Relaxed structures from a DFT study of interstitial Ar in SiC (P63mc)

They can include metastable forms and reference structures, such as a clean host or a free molecule. Learned potentials proposed many of the starting structures, and made any amorphous part.

A periodic cell (ArC92Si92, charge +2), relaxed in r2SCAN:
185
Lattice="1.5389 7.9964 10.0772 10.7724 7.9964 0 -9.2335 10.6619 0" pbc="T T T"
Si -1.538 2.662 0.011
Si 1.538 2.662 0.01
Si -3.078 5.325 0.018
Si 0.001 5.327 0.016
Si 3.071 5.326 0.009
Si -4.621 7.997 0.019
Si -1.537 7.999 0.024
Si 1.543 7.999 0.019
Si 4.62 7.995 0.009
Si -6.166 10.659 0.018
Si -3.084 10.668 0.019
Si 0.005 10.674 0.018
Si 3.086 10.665 0.014
Si 6.153 10.664 0.008
Si -4.621 13.326 0.006
Si 4.617 13.327 0.007
Ar -0.404 16.22 0.928
C 1.545 2.656 1.897
C 0.005 5.325 1.901
C 3.087 5.328 1.896
C -4.62 7.999 1.9
C -1.536 7.999 1.907
C 1.544 7.998 1.903
C 4.631 7.989 1.897
C 7.721 7.957 1.904
C 9.234 10.647 1.9
C -6.16 10.655 1.902
C -3.077 10.669 1.9
C 0.003 10.677 1.899
C 3.081 10.663 1.896
C 6.152 10.65 1.89
C -4.605 13.33 1.891
C 1.528 13.348 1.894
C 4.609 13.329 1.893
C 7.693 13.32 1.902
C -1.517 13.363 1.908
C -3.031 15.987 1.904
C 3.056 15.993 1.895
C 1.523 18.619 1.904
Si -1.536 4.437 2.519
Si 1.543 4.438 2.52
Si -3.081 7.108 2.519
Si 0.004 7.104 2.521
Si 3.086 7.109 2.52
Si -4.615 9.775 2.532
Si -1.536 9.784 2.52
Si 1.539 9.782 2.521
Si 4.615 9.768 2.528
Si 7.685 9.764 2.518
Si 10.78 9.765 2.519
Si -6.143 12.432 2.521
Si -3.071 12.438 2.53
Si 0.004 12.444 2.547
Si 3.078 12.434 2.526
Si 6.146 12.431 2.515
Si -4.606 15.103 2.519
Si 4.621 15.105 2.526
Si 3.081 17.765 2.548
Si 6.161 7.103 2.55
C 0.036 15.973 2.604
Si 1.64 15.047 2.669
Si -1.627 15.028 2.77
Si 0.022 17.884 2.767
C 1.545 4.439 4.422
C 0.002 7.105 4.423
C 3.084 7.109 4.41
C -4.614 9.771 4.424
C -1.537 9.791 4.403
C 1.536 9.788 4.407
C 4.61 9.769 4.421
C 7.676 9.764 4.41
C -6.136 12.43 4.407
C -3.069 12.438 4.427
C 3.068 12.441 4.423
C 6.134 12.431 4.399
C 9.233 12.433 4.422
C -0.002 12.452 4.443
C -4.603 15.1 4.41
C 4.611 15.108 4.423
C 7.691 15.104 4.406
C -3.072 17.763 4.449
C 3.074 17.768 4.445
C 1.546 20.428 4.414
C 1.563 15.093 4.534
C -1.579 15.079 4.596
C 0.001 17.822 4.594
Si 0.004 5.326 5.014
Si -1.545 8.021 4.992
Si 1.547 8.018 5.002
Si 9.218 10.642 5.004
Si -3.077 10.662 5.043
Si 0 10.668 5.045
Si 3.075 10.664 5.044
Si 6.142 10.661 5.038
Si -4.607 13.324 5.043
Si 4.606 13.328 5.042
Si 7.666 13.318 4.991
Si -6.134 15.989 5.004
Si 6.155 15.992 5.04
Si 3.102 21.307 5.005
Si 4.615 7.998 5.051
Si -1.546 13.295 5.121
Si 1.541 13.31 5.098
Si -3.106 15.998 5.114
Si 3.098 16 5.098
Si -1.565 18.68 5.113
Si 1.565 18.68 5.115
Si 4.626 18.655 5.051
Si -0.002 15.996 5.151
C 1.55 8.041 6.877
C -3.076 10.669 6.933
C 0.001 10.664 6.935
C 3.078 10.67 6.935
C 6.147 10.66 6.929
C -4.608 13.328 6.932
C 4.604 13.328 6.931
C 7.644 13.307 6.861
C -6.107 15.98 6.878
C 6.156 15.991 6.931
C 9.225 16.04 6.862
C -4.621 18.66 6.942
C 4.63 18.652 6.94
C -0.034 21.286 6.879
C 3.119 21.289 6.879
C -1.537 13.311 6.986
C 1.536 13.32 6.971
C 10.779 13.32 6.978
C -3.082 15.997 6.983
C 0.005 15.993 7.006
C 3.088 15.998 6.972
C -1.559 18.66 6.982
C 1.555 18.666 6.984
Si 9.093 14.293 7.389
Si -7.541 16.968 7.433
Si 1.543 22.031 7.434
Si 0 8.893 7.538
Si 7.683 11.543 7.537
Si 4.631 22.208 7.544
Si 3.087 8.906 7.564
Si -1.537 11.54 7.588
Si 1.539 11.546 7.582
Si 4.613 11.555 7.565
Si -3.077 14.212 7.591
Si 0.001 14.207 7.607
Si 3.075 14.215 7.585
Si 6.131 14.216 7.551
Si -4.603 16.889 7.584
Si -1.544 16.882 7.608
Si 1.551 16.884 7.607
Si 4.627 16.881 7.583
Si 7.683 16.897 7.551
Si -0.01 19.53 7.585
Si 3.105 19.531 7.583
Si 6.162 19.549 7.568
Si -3.092 19.553 7.588
Si 1.568 23.969 8.913
C 9.144 14.264 9.22
C 1.545 22.154 9.297
C 3.127 24.898 9.296
C 10.77 16.875 9.439
C -1.539 22.213 9.437
C 4.618 22.215 9.441
C 3.065 8.879 9.465
C -1.537 11.541 9.475
C 1.538 11.543 9.472
C 4.614 11.548 9.46
C -3.078 14.215 9.477
C 0.001 14.213 9.489
C 3.077 14.216 9.474
C 6.148 14.213 9.454
C -4.629 16.879 9.474
C -1.542 16.886 9.489
C 1.543 16.89 9.489
C 4.624 16.884 9.473
C 7.692 16.885 9.451
C -3.09 19.549 9.474
C -0.003 19.562 9.478
C 3.089 19.559 9.473
C 6.159 19.55 9.46
Si 7.677 13.319 10.039
Si 9.23 16.008 10.04
Si 12.294 15.98 10.061
Si 0 21.345 10.066
Si 3.084 21.342 10.063
Si 4.603 23.979 10.064

A periodic cell (ArC92Si92, charge +1, atomic moments summing to 0.6 μB), relaxed in r2SCAN:
185
Lattice="1.5389 7.9964 10.0772 10.7724 7.9964 0 -9.2335 10.6619 0" pbc="T T T"
Si 3.072 5.333 0.005
Si -1.538 7.991 0.031
Si 4.615 13.324 0.005
Si -3.103 5.295 0.081
Si 0.022 5.295 0.081
Si -4.652 7.99 0.071
Si 1.577 7.991 0.077
Si -3.093 10.691 0.069
Si 0.017 10.687 0.064
C 7.66 8.032 1.818
C -1.548 13.281 1.824
C 1.545 13.28 1.821
C -3.126 16.01 1.814
C 3.126 16.009 1.819
C 1.58 18.694 1.817
C 1.551 2.67 1.89
C 0.016 5.316 1.948
C 3.074 5.331 1.896
C -4.627 7.983 1.94
C -1.536 7.993 1.935
C 1.556 7.983 1.944
C 4.614 7.994 1.882
C 3.074 10.649 1.888
C -6.144 10.662 1.881
C -3.078 10.673 1.938
C 0 10.676 1.934
C 6.143 10.666 1.89
C 9.234 10.664 1.89
C -4.613 13.329 1.89
C 4.607 13.323 1.897
C 7.673 13.312 1.948
C 0.001 15.996 1.92
Si -1.686 15.024 2.363
Si 1.685 15.022 2.366
Si 0.003 17.939 2.366
Si -1.541 4.438 2.546
Si 1.55 4.438 2.547
Si 3.087 7.1 2.545
Si 6.15 7.112 2.487
Si -4.616 9.77 2.539
Si -1.538 9.771 2.55
Si 1.54 9.769 2.542
Si 4.613 9.767 2.519
Si 7.683 9.792 2.512
Si 10.786 9.792 2.512
Si -6.15 12.438 2.521
Si -3.085 12.435 2.536
Si -0.002 12.444 2.516
Si 3.08 12.417 2.516
Si 6.138 12.433 2.548
Si -4.634 15.104 2.514
Si 4.623 15.094 2.537
Si 3.09 17.775 2.489
Si -3.076 7.102 2.552
Si 0.003 7.103 2.553
Si 0.001 15.994 3.89
C -1.619 15.062 4.19
C 1.614 15.064 4.199
C 0.001 17.848 4.204
C 1.548 4.435 4.433
C 0.002 7.104 4.44
C 3.086 7.103 4.431
C -4.617 9.775 4.426
C -1.538 9.778 4.437
C 1.538 9.775 4.43
C 4.612 9.771 4.412
C 7.69 9.764 4.413
C -6.148 12.438 4.416
C -3.069 12.448 4.43
C 3.064 12.438 4.416
C 6.14 12.434 4.435
C 9.231 12.429 4.433
C -0.002 12.454 4.409
C -4.61 15.109 4.416
C 4.602 15.104 4.43
C 7.691 15.102 4.438
C -3.073 17.766 4.386
C 3.079 17.767 4.388
C 1.543 20.425 4.412
Si 0.002 5.324 5.045
Si 1.543 7.995 5.047
Si 4.622 7.996 5.035
Si 9.233 10.649 5.041
Si -3.077 10.667 5.048
Si 0 10.669 5.046
Si 3.075 10.663 5.043
Si 6.149 10.655 5.042
Si -4.61 13.332 5.045
Si -1.528 13.346 5.019
Si 1.527 13.343 5.016
Si 7.688 13.322 5.048
Si -6.149 15.99 5.047
Si -3.059 15.997 5.003
Si 3.057 15.998 5.012
Si 6.149 15.993 5.045
Si -1.535 18.637 5.004
Si 1.537 18.635 5.003
Si 4.618 18.657 5.037
Si 3.082 21.316 5.041
Si -1.54 7.996 5.051
Si 4.601 13.326 5.051
Ar -0.022 15.937 5.937
C 1.545 8 6.932
C -3.079 10.675 6.93
C 0.001 10.679 6.933
C 3.08 10.672 6.927
C 6.157 10.653 6.925
C -4.608 13.331 6.932
C 4.602 13.329 6.935
C 7.69 13.325 6.932
C 10.775 13.323 6.929
C -1.514 13.372 6.943
C 1.516 13.37 6.941
C -6.144 15.989 6.93
C -3.025 15.991 6.927
C 3.029 15.993 6.933
C 6.143 15.995 6.924
C 9.231 15.997 6.935
C -1.517 18.613 6.925
C 1.518 18.611 6.92
C -4.602 18.657 6.919
C 4.61 18.653 6.924
C 0.001 21.305 6.929
C 3.075 21.312 6.926
Si 0.002 8.896 7.55
Si 3.091 8.891 7.547
Si 7.694 11.543 7.548
Si 6.144 14.218 7.549
Si 9.234 14.215 7.548
Si -7.691 16.881 7.549
Si -4.596 16.879 7.544
Si 7.684 16.89 7.549
Si 3.067 19.531 7.544
Si 1.538 22.207 7.548
Si -1.541 11.565 7.562
Si 1.543 11.564 7.562
Si 4.619 11.551 7.562
Si -3.07 14.221 7.581
Si 3.067 14.222 7.584
Si 4.604 16.876 7.556
Si -3.063 19.542 7.554
Si 0.002 19.523 7.562
Si 6.15 19.549 7.561
Si 4.621 22.205 7.551
Si 0.002 14.136 7.804
Si -1.606 16.921 7.786
Si 1.609 16.919 7.782
C 0.005 16 7.962
C 3.101 8.89 9.432
C 6.138 14.222 9.433
C 9.231 14.218 9.447
C -4.607 16.884 9.434
C 7.68 16.887 9.434
C 10.776 16.889 9.438
C 3.076 19.538 9.434
C -1.539 22.209 9.437
C 1.538 22.21 9.448
C 4.622 22.212 9.439
C 3.077 24.879 9.447
C -1.55 11.544 9.461
C 1.551 11.544 9.461
C 4.619 11.556 9.456
C -3.072 14.218 9.483
C 3.066 14.22 9.484
C 4.62 16.875 9.454
C 0.002 19.517 9.455
C 6.148 19.547 9.455
C -3.069 19.559 9.453
C -1.625 16.927 9.641
C 1.627 16.925 9.639
C -0.002 14.109 9.651
Si 1.56 8.016 10.025
Si 7.669 13.335 10.024
Si 9.218 16.013 10.026
Si -0.006 21.296 10.032
Si 3.086 21.304 10.028
Si 1.537 23.99 10.043
Si 4.636 23.997 10.027
Si 0.001 10.666 10.076
Si 3.089 10.659 10.075
Si 6.154 15.992 10.068
Si -4.603 18.66 10.066
Si 4.613 18.652 10.074
Si 7.684 18.656 10.075
Si -3.078 21.33 10.074

A periodic cell (ArC92Si92, charge +1, atomic moments summing to 0.6 μB), relaxed in r2SCAN:
185
Lattice="1.5389 7.9964 10.0772 10.7724 7.9964 0 -9.2335 10.6619 0" pbc="T T T"
Si -1.539 2.655 0.005
Si 1.54 2.662 0.003
Si -3.079 5.327 0.009
Si 0.001 5.327 0.006
Si 3.081 5.329 0.002
Si -4.623 7.998 0.011
Si -1.539 8.001 0.014
Si 1.545 8.002 0.009
Si 4.629 7.993 0.005
Si -6.168 10.66 0.012
Si -3.086 10.668 0.009
Si 0.003 10.677 0.009
Si 3.089 10.669 0.01
Si 6.156 10.658 0.001
Si 4.614 13.33 0.001
Ar 0.008 16 0.898
C 1.545 2.655 1.889
C 0.003 5.326 1.89
C 3.089 5.329 1.887
C -4.628 8.001 1.893
C -1.54 8.002 1.897
C 1.542 8.002 1.894
C 4.63 7.992 1.891
C 7.719 7.951 1.889
C 9.232 10.646 1.892
C -6.165 10.655 1.897
C -3.079 10.672 1.891
C 0 10.683 1.892
C 3.078 10.671 1.891
C 6.15 10.652 1.882
C -4.604 13.331 1.882
C 4.603 13.333 1.888
C 7.69 13.322 1.893
C -1.515 13.374 1.896
C 1.515 13.374 1.899
C -3.026 15.993 1.887
C 3.028 15.992 1.9
C 1.515 18.613 1.892
Si -1.539 4.436 2.509
Si 1.543 4.438 2.509
Si -3.085 7.11 2.511
Si 0.001 7.106 2.51
Si 3.086 7.111 2.51
Si 6.166 7.101 2.538
Si -4.618 9.777 2.525
Si -1.537 9.788 2.511
Si 1.537 9.787 2.511
Si 4.613 9.771 2.521
Si 7.684 9.755 2.506
Si 10.777 9.755 2.508
Si -6.142 12.433 2.511
Si -3.064 12.447 2.519
Si 3.065 12.447 2.522
Si 6.142 12.433 2.508
Si 0 12.456 2.543
Si -4.597 15.107 2.505
Si 4.605 15.111 2.522
Si 3.069 17.764 2.544
Si -1.608 15.067 2.752
Si 1.608 15.066 2.759
Si 0 17.851 2.752
C -0.001 15.995 2.926
C 1.54 4.444 4.408
C 0.001 7.107 4.409
C 3.083 7.111 4.398
C -4.615 9.77 4.418
C -1.537 9.792 4.396
C 1.535 9.792 4.396
C 4.61 9.767 4.415
C 7.667 9.769 4.396
C -6.135 12.431 4.396
C -3.072 12.431 4.417
C 3.073 12.432 4.421
C 6.132 12.434 4.393
C 9.23 12.434 4.408
C 0 12.456 4.443
C -4.609 15.101 4.395
C 4.623 15.11 4.421
C 7.694 15.106 4.399
C -3.071 17.761 4.44
C 3.072 17.767 4.445
C 1.55 20.436 4.402
C -1.624 15.056 4.606
C 1.629 15.057 4.611
C 0 17.876 4.606
Si -0.002 5.329 5.004
Si -1.543 8.021 4.987
Si 1.545 8.022 4.987
Si 4.617 7.995 5.041
Si 9.214 10.64 4.987
Si -3.079 10.661 5.037
Si 0 10.671 5.038
Si 3.077 10.661 5.037
Si 6.14 10.664 5.028
Si -4.606 13.326 5.03
Si 4.607 13.331 5.037
Si 7.666 13.319 4.985
Si -6.136 15.989 4.988
Si 6.161 15.992 5.036
Si 4.623 18.656 5.044
Si 3.104 21.311 4.989
Si -1.554 13.295 5.117
Si 1.555 13.295 5.119
Si -3.113 15.994 5.111
Si 0.002 15.995 5.071
Si 3.119 15.998 5.119
Si -1.566 18.688 5.109
Si 1.563 18.691 5.112
C 1.547 8.045 6.855
C -3.075 10.668 6.928
C 0.001 10.663 6.929
C 3.076 10.669 6.928
C 6.144 10.661 6.921
C -4.608 13.33 6.922
C 4.604 13.331 6.927
C 7.643 13.309 6.853
C -6.108 15.98 6.857
C 6.16 15.992 6.929
C 9.224 16.04 6.855
C -4.623 18.66 6.934
C 4.632 18.655 6.936
C -0.039 21.286 6.856
C 3.122 21.291 6.859
C -1.538 13.308 6.984
C 1.537 13.309 6.986
C 10.771 13.325 6.958
C -3.089 16 6.98
C 0.003 15.996 6.976
C 3.099 16.006 6.987
C -1.566 18.664 6.979
C 1.559 18.672 6.981
Si 1.683 6.303 7.402
Si 9.085 14.297 7.401
Si 1.54 22.04 7.405
Si 0 8.89 7.53
Si 7.684 11.544 7.527
Si 4.628 22.212 7.531
Si 3.084 8.903 7.553
Si -1.536 11.54 7.583
Si 1.537 11.541 7.584
Si 4.612 11.556 7.558
Si -3.077 14.214 7.582
Si 0 14.215 7.592
Si 3.076 14.217 7.584
Si 6.135 14.216 7.551
Si -4.61 16.889 7.577
Si -1.54 16.881 7.591
Si 1.545 16.884 7.592
Si 4.633 16.887 7.587
Si 7.687 16.897 7.55
Si -0.011 19.533 7.573
Si 3.105 19.537 7.577
Si -3.095 19.553 7.582
Si 6.163 19.552 7.56
Si 1.538 23.987 8.927
C 9.159 14.256 9.233
C 1.539 22.126 9.238
C 3.152 24.919 9.234
C 7.705 16.878 9.45
C 10.773 16.872 9.43
C -1.537 22.213 9.426
C 4.615 22.217 9.431
C 3.067 8.883 9.454
C -1.536 11.54 9.47
C 1.538 11.539 9.471
C 4.615 11.55 9.452
C -3.081 14.215 9.47
C 0 14.216 9.479
C 3.081 14.216 9.471
C 6.162 14.21 9.452
C -4.63 16.88 9.47
C -1.543 16.886 9.478
C 1.543 16.891 9.479
C 4.632 16.887 9.474
C -3.093 19.55 9.468
C -0.006 19.559 9.467
C 3.092 19.561 9.47
C 6.162 19.551 9.453
Si 1.526 7.98 10.045
Si 7.714 13.322 10.042
Si 9.247 15.976 10.043
Si -3.079 21.326 10.074
Si 0.004 21.345 10.05
Si 3.076 21.346 10.053
Si 4.596 23.985 10.053

A periodic cell (ArC48Si48, charge +1, atomic moments summing to 0.6 μB), relaxed in r2SCAN:
97
Lattice="0 0 10.0772 9.2335 5.3309 0 0 10.6619 0" pbc="T T T"
Ar 6.209 5.226 0.903
C 1.529 2.657 1.874
C 4.629 2.694 1.883
C 3.112 5.321 1.884
C 9.182 5.318 1.888
C 1.535 7.989 1.875
C 4.633 7.954 1.882
C 7.667 7.95 1.882
C 3.074 10.653 1.87
C 6.152 10.657 1.876
C 9.226 10.654 1.87
C 7.669 13.36 1.887
Si 1.533 4.435 2.494
Si 3.075 7.098 2.513
Si 9.224 7.094 2.514
Si 1.531 9.768 2.494
Si 4.611 9.763 2.494
Si 7.689 9.761 2.493
Si 3.07 12.432 2.493
Si 6.149 12.437 2.515
Si 9.225 12.432 2.493
Si 4.533 4.396 2.729
Si 6.146 7.185 2.721
Si 7.758 15.058 2.746
C 6.137 5.338 2.915
C 1.513 4.426 4.384
C 0.014 7.085 4.382
C 3.08 7.096 4.408
C 9.222 7.095 4.409
C 1.555 9.756 4.384
C 4.61 9.786 4.384
C 7.693 9.787 4.383
C 3.054 12.415 4.382
C 6.15 12.438 4.409
C 4.518 4.38 4.587
C 6.151 7.205 4.585
C 7.78 15.042 4.596
Si 1.531 2.655 5.019
Si 6.149 5.322 5.007
Si 1.539 7.985 5.02
Si 7.718 8.044 5.048
Si 3.074 10.652 5.016
Si 6.152 10.658 5.021
Si 9.229 10.654 5.016
Si 4.574 13.264 5.047
Si 3.01 5.319 5.051
Si 4.585 8.043 5.05
Si 0.06 10.648 5.051
Si 7.728 13.263 5.05
C 1.538 2.659 6.912
C 3.007 5.319 6.902
C 1.532 7.991 6.913
C 4.585 8.048 6.902
C 7.719 8.05 6.897
C 0.066 10.647 6.9
C 6.152 10.649 6.914
C 3.074 10.653 6.912
C 9.23 10.652 6.913
C 4.572 13.262 6.894
C 7.729 13.261 6.897
C 6.152 5.326 6.996
Si 4.468 6.295 7.426
Si 7.84 6.298 7.418
Si 6.151 14.037 7.413
Si 3.068 3.542 7.542
Si 0.002 8.872 7.543
Si 6.153 8.884 7.546
Si 0.021 3.564 7.562
Si 1.506 6.223 7.563
Si 3.051 8.895 7.563
Si 4.608 11.512 7.561
Si 7.698 11.511 7.562
Si 1.565 11.553 7.562
Si 6.153 5.323 8.937
C 7.769 6.255 9.249
C 6.152 14.107 9.235
C 4.55 6.248 9.267
C 3.074 3.544 9.434
C 6.154 8.878 9.438
C 9.229 14.207 9.435
C 1.535 6.211 9.454
C 3.076 8.875 9.454
C 9.231 8.877 9.454
C 1.541 11.539 9.455
C 4.611 11.538 9.454
C 7.695 11.537 9.455
Si 4.617 2.669 10.037
Si 3.09 5.317 10.045
Si 4.627 7.974 10.045
Si 7.681 7.974 10.042
Si 7.686 13.327 10.039
Si 9.218 15.982 10.043
Si 1.533 2.655 10.07
Si 1.537 7.987 10.071
Si 3.076 10.65 10.073
Si 6.151 10.655 10.071
Si 9.232 10.651 10.072

A periodic cell (ArC48Si48, charge +2), relaxed in HSE06:
97
Lattice="0 0 10.0772 9.2335 5.3309 0 0 10.6619 0" pbc="T T T"
Ar 8.801 5.582 0.937
C 1.524 2.633 1.896
C 0.002 5.328 1.879
C 3.08 5.324 1.873
C 6.195 5.318 1.898
C 1.532 8.003 1.878
C 4.625 7.988 1.877
C 7.722 7.962 1.898
C 3.065 10.658 1.878
C 6.159 10.657 1.873
C 4.617 13.321 1.879
C 7.711 13.35 1.896
Si 1.541 4.444 2.505
Si 4.611 4.435 2.503
Si 0.002 7.099 2.521
Si 3.086 7.095 2.499
Si 6.157 7.102 2.525
Si 4.628 9.765 2.499
Si 7.694 9.774 2.502
Si 3.082 12.434 2.521
Si 6.15 12.428 2.504
Si 1.641 9.709 2.635
C 0.035 10.635 2.574
Si 0.025 1.892 2.754
Si 7.602 15.018 2.752
C 3.071 1.774 4.413
C 4.598 4.433 4.39
C 1.536 4.453 4.394
C 3.086 7.101 4.389
C 6.159 7.102 4.416
C 4.623 9.764 4.388
C 7.691 9.788 4.39
C 6.141 12.43 4.395
C 9.229 12.44 4.413
C 1.561 9.757 4.508
C 0.001 1.827 4.583
C 7.648 15.072 4.582
Si 4.613 2.663 5.028
Si 3.074 5.331 5.021
Si 6.096 5.328 5.048
Si 1.557 7.959 5.032
Si 4.616 7.994 5.024
Si 7.664 8.045 5.048
Si 3.117 10.66 5.032
Si 6.152 10.659 5.021
Si 9.231 10.661 5.028
Si 1.57 2.71 5.059
Si 7.668 13.273 5.059
Si 9.232 15.99 5.102
C 1.566 2.719 6.913
C 3.077 5.329 6.915
C 6.091 5.319 6.898
C 1.572 7.95 6.893
C 4.612 7.996 6.916
C 7.67 8.053 6.898
C 3.133 10.651 6.892
C 6.154 10.659 6.915
C 9.232 10.656 6.92
C 4.617 13.326 6.92
C 7.659 13.272 6.913
C 0.007 10.654 7.017
Si 7.547 6.301 7.411
Si 0 3.561 7.548
Si 0 8.696 7.453
Si 3.084 8.879 7.544
Si 1.702 11.64 7.453
Si 6.147 14.208 7.548
Si 3.102 3.574 7.568
Si 1.544 6.189 7.558
Si 4.586 6.229 7.559
Si 6.13 8.902 7.559
Si 7.687 11.515 7.568
Si 4.644 11.556 7.558
Si 0.033 10.641 8.933
C 7.608 6.266 9.236
C 0.005 8.828 9.311
C 1.59 11.572 9.31
C 6.151 3.551 9.44
C 1.536 6.221 9.45
C 3.078 8.883 9.435
C 9.232 8.886 9.44
C 3.072 3.551 9.461
C 4.603 6.219 9.452
C 6.148 8.893 9.453
C 4.613 11.548 9.45
C 7.693 11.554 9.46
Si 6.134 5.321 10.037
Si 7.689 8.015 10.037
Si 1.523 2.656 10.057
Si 3.068 5.329 10.073
Si 1.542 8.005 10.05
Si 4.614 7.994 10.072
Si 3.07 10.65 10.05
Si 6.151 10.667 10.073
Si 9.232 10.666 10.074
Si 4.609 13.32 10.074
Si 7.691 13.341 10.057

A periodic cell (ArC48Si48, charge +1, net moment 1 μB), relaxed in HSE06:
97
Lattice="0 0 10.0772 9.2335 5.3309 0 0 10.6619 0" pbc="T T T"
Si 1.563 2.718 0.01
Si 6.08 5.336 0.008
Si 1.558 7.937 0.011
Si 7.65 8.051 0.011
Si 3.132 10.666 0.007
Si 7.655 13.267 0.011
C 1.568 2.72 1.862
C 4.603 2.663 1.876
C 3.067 5.328 1.875
C 6.074 5.338 1.856
C 1.559 7.931 1.86
C 4.61 7.993 1.874
C 7.646 8.054 1.863
C 3.137 10.668 1.857
C 6.144 10.661 1.875
C 9.223 10.666 1.875
C 7.653 13.263 1.859
C 9.225 5.333 1.963
Si 7.534 4.357 2.371
Si 9.223 7.277 2.383
Si 1.677 9.687 2.374
Si 3.074 1.779 2.506
Si 4.577 4.431 2.524
Si 1.532 4.472 2.525
Si 3.092 7.086 2.524
Si 6.138 7.11 2.504
Si 4.634 9.76 2.524
Si 7.678 9.804 2.525
Si 6.119 12.417 2.525
Si 9.221 12.431 2.504
Si 9.223 5.33 3.903
C 7.598 4.392 4.195
C 9.223 7.18 4.226
C 1.603 9.729 4.207
C 3.069 1.776 4.398
C 1.528 4.44 4.416
C 4.603 4.442 4.417
C 3.067 7.102 4.416
C 6.144 7.106 4.396
C 4.606 9.772 4.415
C 7.683 9.771 4.417
C 6.143 12.433 4.418
C 9.221 12.439 4.396
Si 1.524 2.647 5.006
Si 4.608 2.666 5.033
Si 3.066 5.328 5.034
Si 6.16 5.331 5
Si 1.52 8.005 5.003
Si 4.605 7.996 5.031
Si 7.689 7.978 5.006
Si 3.05 10.663 5.001
Si 6.145 10.658 5.033
Si 9.224 10.659 5.032
Si 7.69 13.336 5.001
Ar 9.168 15.891 5.949
C 1.512 2.631 6.92
C 4.612 2.665 6.915
C 3.07 5.33 6.909
C 6.189 5.332 6.922
C 1.502 8.035 6.924
C 4.606 8 6.913
C 7.705 7.96 6.923
C 3.025 10.662 6.918
C 6.146 10.662 6.909
C 9.227 10.661 6.914
C 7.709 13.364 6.926
Si 3.069 3.552 7.532
Si 1.533 6.224 7.532
Si 4.61 6.221 7.531
Si 6.15 8.885 7.532
Si 4.604 11.547 7.531
Si 7.687 11.552 7.531
Si 6.152 3.557 7.555
Si 3.063 8.886 7.553
Si 9.226 8.882 7.552
Si 1.606 0.935 7.757
Si 7.614 6.267 7.769
Si 9.227 14.134 7.784
C -0.001 0.018 7.959
C 3.088 3.566 9.423
C 6.154 3.558 9.449
C 1.534 6.196 9.422
C 4.585 6.229 9.421
C 3.062 8.889 9.447
C 6.129 8.9 9.422
C 9.225 8.878 9.447
C 7.684 11.527 9.421
C 4.629 11.559 9.421
C 1.62 0.941 9.622
C 7.596 6.273 9.627
C 9.224 14.113 9.635
Si 9.223 5.332 10.05
Si 4.612 2.667 10.059
Si 3.068 5.329 10.055
Si 4.603 7.999 10.057
Si 6.146 10.662 10.055
Si 9.224 10.657 10.058

A periodic cell (ArC48Si48), relaxed in HSE06:
97
Lattice="0 0 10.0772 9.2335 5.3309 0 0 10.6619 0" pbc="T T T"
Si 1.548 2.646 0.005
Si 0.007 5.31 0.008
Si 1.546 7.978 0.005
Si 3.089 10.643 0.007
Si 6.165 10.642 0.005
Ar 6.162 5.296 0.903
C 1.546 2.644 1.887
C 4.645 2.683 1.89
C 0.007 5.312 1.882
C 3.126 5.31 1.892
C 4.647 7.942 1.893
C 7.681 7.941 1.893
C 1.547 7.977 1.887
C 3.087 10.643 1.882
C 6.165 10.644 1.887
C 7.684 13.346 1.89
C 9.2 15.971 1.892
Si 0.001 1.753 2.527
Si 1.552 4.424 2.505
Si 0 7.091 2.504
Si 3.091 7.085 2.526
Si 4.624 9.748 2.505
Si 7.702 9.746 2.505
Si 1.541 9.758 2.505
Si 3.091 12.424 2.505
Si 6.163 12.427 2.524
Si 4.569 4.392 2.749
Si 6.162 7.15 2.751
Si 7.754 15.055 2.751
C 6.162 5.313 3.02
C 1.516 4.414 4.394
C 0.033 7.066 4.393
C 3.096 7.083 4.421
C 9.232 7.083 4.422
C 1.578 9.741 4.394
C 4.618 9.787 4.394
C 7.709 9.787 4.394
C 3.062 12.397 4.394
C 6.163 12.431 4.42
C 4.491 4.348 4.611
C 6.162 7.245 4.612
C 7.837 15.006 4.61
Si 6.165 5.313 4.864
Si 1.542 2.643 5.027
Si 0.008 5.312 5.027
Si 1.555 7.972 5.028
Si 3.086 10.642 5.026
Si 6.165 10.651 5.027
Si 3.016 5.299 5.064
Si 4.6 8.046 5.064
Si 7.728 8.045 5.062
Si 0.079 10.629 5.061
Si 4.579 13.255 5.061
Si 7.749 13.252 5.061
C 1.553 2.65 6.924
C 0.01 5.313 6.927
C 3.016 5.311 6.914
C 1.543 7.981 6.924
C 4.593 8.038 6.915
C 7.736 8.041 6.913
C 0.082 10.638 6.912
C 3.086 10.641 6.926
C 6.164 10.638 6.924
C 4.587 13.247 6.911
C 7.741 13.247 6.912
C 6.165 5.313 7.022
Si 4.499 6.273 7.422
Si 7.835 6.275 7.414
Si 6.164 14.048 7.412
Si 3.085 3.534 7.551
Si 0.034 3.553 7.574
Si 1.521 6.214 7.577
Si 0.012 8.863 7.552
Si 3.064 8.882 7.576
Si 6.165 8.87 7.553
Si 1.576 11.544 7.574
Si 4.622 11.501 7.574
Si 7.708 11.502 7.574
Si 6.163 5.313 8.963
C 6.166 14.1 9.249
C 4.546 6.248 9.263
C 7.786 6.248 9.254
C 3.088 3.534 9.445
C 0.009 8.869 9.447
C 6.165 8.865 9.447
C 0.012 3.537 9.466
C 1.54 6.202 9.469
C 3.084 8.871 9.467
C 1.555 11.532 9.466
C 4.626 11.527 9.466
C 7.706 11.527 9.466
Si 3.1 5.311 10.053
Si 4.633 7.964 10.055
Si 7.695 7.96 10.054
Si 4.637 13.322 10.05
Si 7.694 13.322 10.05
Si 9.225 15.978 10.053
